Relaxed surfaces of TiC2Zr3 (R3m)

Miller indices refer to the conventional cell with roughly a = 3.3 Å, c = 30.2 Å. A slab's termination, or an adsorbate's site, needn't be the most stable one. Unless it was free, the lattice is the bulk crystal's, which may come from another functional.

A (0001) slab (2 C, 1 Ti and 3 Zr atoms), relaxed in RPBE with the first 3 atoms held:
6
Lattice="3.3024 0 0 -1.6512 2.8599 0 0 0 22.6275" pbc="T T F"
Zr 0 0 6.265
C 1.651 0.953 7.496
Zr 0 1.907 8.808
Ti 1.651 0.953 11.514
C 0 1.907 12.559
Zr 0 0 13.857

A (0001) slab with H added as an adsorbate (8 C, 1 H, 4 Ti and 12 Zr atoms), relaxed in RPBE with the first 12 atoms held:
25
Lattice="6.6047 0 0 -3.3024 5.7198 0 0 0 22.6275" pbc="T T F"
Zr 0 0 6.26
Zr 3.302 0 6.26
Zr -1.651 2.86 6.26
Zr 1.651 2.86 6.26
C 0 1.907 7.557
C 3.302 1.907 7.557
C -1.651 4.767 7.557
C 1.651 4.767 7.557
Ti 1.651 0.953 8.6
Ti 4.954 0.953 8.6
Ti 0 3.813 8.6
Ti 3.302 3.813 8.6
Zr -0.008 1.902 11.305
Zr 3.307 1.902 11.305
Zr -1.653 4.766 11.297
Zr 1.65 4.773 11.305
C 1.649 0.955 12.613
C 4.951 0.952 12.608
C 0.001 3.811 12.613
C 3.298 3.811 12.613
Zr -1.653 2.871 13.849
Zr 1.649 2.859 13.835
Zr -3.293 5.713 13.849
Zr -0.013 5.713 13.849
H -1.653 4.766 14.883

A (0001) slab with H added as an adsorbate (8 C, 1 H, 4 Ti and 12 Zr atoms), relaxed in RPBE with the first 12 atoms held:
25
Lattice="6.6047 0 0 -3.3024 5.7198 0 0 0 22.6275" pbc="T T F"
Zr 0 0 6.265
Zr 3.302 0 6.265
Zr -1.651 2.86 6.265
Zr 1.651 2.86 6.265
C 1.651 0.953 7.496
C 4.954 0.953 7.496
C 0 3.813 7.496
C 3.302 3.813 7.496
Zr 0 1.907 8.808
Zr 3.302 1.907 8.808
Zr -1.651 4.767 8.808
Zr 1.651 4.767 8.808
Ti 1.65 0.938 11.515
Ti 4.954 0.953 11.5
Ti -0.014 3.821 11.515
Ti 3.315 3.822 11.515
C -0.001 1.907 12.557
C 3.303 1.906 12.556
C -1.652 4.767 12.563
C 1.651 4.767 12.557
Zr 1.652 2.86 13.833
Zr 3.316 0.01 13.856
Zr 6.589 0.009 13.857
Zr 4.952 2.843 13.856
H 4.952 0.954 14.887

A (0001) slab with OH added as an adsorbate (8 C, 1 H, 1 O, 4 Ti and 12 Zr atoms), relaxed in RPBE with the first 12 atoms held:
26
Lattice="6.6047 0 0 -3.3024 5.7198 0 0 0 22.6275" pbc="T T F"
Zr 0 0 6.26
Zr 3.302 0 6.26
Zr -1.651 2.86 6.26
Zr 1.651 2.86 6.26
C 0 1.907 7.557
C 3.302 1.907 7.557
C -1.651 4.767 7.557
C 1.651 4.767 7.557
Ti 1.651 0.953 8.6
Ti 4.954 0.953 8.6
Ti 0 3.813 8.6
Ti 3.302 3.813 8.6
Zr 0 1.887 11.295
Zr 3.302 1.899 11.293
Zr -1.661 4.741 11.292
Zr 1.661 4.741 11.292
C 1.647 0.935 12.612
C 4.958 0.935 12.612
C 0 3.788 12.612
C 3.302 3.793 12.609
Zr 0 5.699 13.801
Zr 1.64 2.832 13.861
Zr 4.965 2.832 13.861
Zr 3.302 5.712 13.861
O 0 1.884 15.222
H 0 1.881 16.19

A (0001) slab with OH added as an adsorbate (8 C, 1 H, 1 O, 4 Ti and 12 Zr atoms), relaxed in RPBE with the first 12 atoms held:
26
Lattice="6.6047 0 0 -3.3024 5.7198 0 0 0 22.6275" pbc="T T F"
Zr 0 0 6.265
Zr 3.302 0 6.265
Zr -1.651 2.86 6.265
Zr 1.651 2.86 6.265
C 1.651 0.953 7.496
C 4.954 0.953 7.496
C 0 3.813 7.496
C 3.302 3.813 7.496
Zr 0 1.907 8.808
Zr 3.302 1.907 8.808
Zr -1.651 4.767 8.808
Zr 1.651 4.767 8.808
Ti 4.968 0.938 11.506
Ti 1.666 0.959 11.496
Ti 0.033 3.83 11.506
Ti 3.298 3.83 11.506
C 0.023 1.909 12.557
C 3.31 1.909 12.557
C -1.636 4.782 12.557
C 1.666 4.773 12.567
Zr -1.635 2.866 13.794
Zr 0.031 0.015 13.87
Zr 3.303 0.015 13.87
Zr 1.667 2.849 13.87
O 1.668 0.96 15.227
H 1.67 0.961 16.195

A (0001) slab with OH added as an adsorbate (8 C, 1 H, 1 O, 4 Ti and 12 Zr atoms), relaxed in RPBE with the first 12 atoms held:
26
Lattice="6.6047 0 0 -3.3024 5.7198 0 0 0 22.6275" pbc="T T F"
Zr 0 0 6.265
Zr 3.302 0 6.265
Zr -1.651 2.86 6.265
Zr 1.651 2.86 6.265
C 1.651 0.953 7.496
C 4.954 0.953 7.496
C 0 3.813 7.496
C 3.302 3.813 7.496
Zr 0 1.907 8.808
Zr 3.302 1.907 8.808
Zr -1.651 4.767 8.808
Zr 1.651 4.767 8.808
Ti 1.645 0.967 11.504
Ti 4.947 0.957 11.522
Ti 0.002 3.812 11.504
Ti 3.287 3.812 11.504
C -0.008 1.909 12.547
C 3.297 1.909 12.547
C -1.658 4.77 12.476
C 1.644 4.772 12.547
Zr 1.644 2.864 13.803
Zr -1.658 2.878 13.865
Zr -3.297 5.717 13.865
Zr -0.019 5.717 13.865
O -1.659 4.771 15.23
H -1.66 4.771 16.201
